Relaxed structures from a DFT study of perovskite SrTiO3; (111) film at +1% biaxial strain

They can include metastable forms, forms that only their symmetry keeps from distorting, and reference structures, such as a clean host or a free molecule. Many lattices were held, and may come from another functional. Learned potentials proposed many of the starting structures, and made any amorphous part.

A crystal, started in the perovskite structure (12 O, 4 Sr and 4 Ti atoms), relaxed in PBEsol while clamped as a (111) film:
20
Lattice="3.8835 3.8917 -0.0393 3.9317 -3.9317 0 0.0481 0.04 -7.824" pbc="T T T"
Sr 7.812 0.049 -7.843
Sr 3.904 0.068 -7.823
O 3.939 2.085 -6.06
O 2.118 0.021 -5.939
O 5.785 0.001 -5.893
Ti 5.818 2.021 -5.878
O 3.963 -2.066 -5.781
Ti 5.843 -1.899 -5.849
O 2.103 1.937 -3.963
O 5.751 1.983 -3.983
Sr 3.88 0.049 -3.911
Sr 7.788 0.028 -3.93
O 3.939 -1.846 -2.129
O 1.854 0.001 -1.961
O 6.001 -0.019 -2.047
Ti 5.795 1.993 -1.957
Ti 5.818 -1.91 -1.946
O 3.915 1.825 -1.888
O 5.751 -1.948 -0.051
O 2.103 -1.994 -0.031

A crystal, started in the perovskite structure (SrTiO3), relaxed in LDA while clamped as a (111) film:
{"group": "Cc", "cell": {"a": 9.383, "b": 5.504, "c": 5.441, "beta": 124.47}, "sites": [["O", "4a", 0.0188, 0.486, 0.0245], ["O", "4a", 0.2533, 0.2188, 0.9943], ["O", "4a", 0.4876, 0.4863, 0.9656], ["Sr", "4a", 0.2555, 0.25, 0.5026], ["Ti", "4a", 0.0068, 0.2493, 0.7558]]}
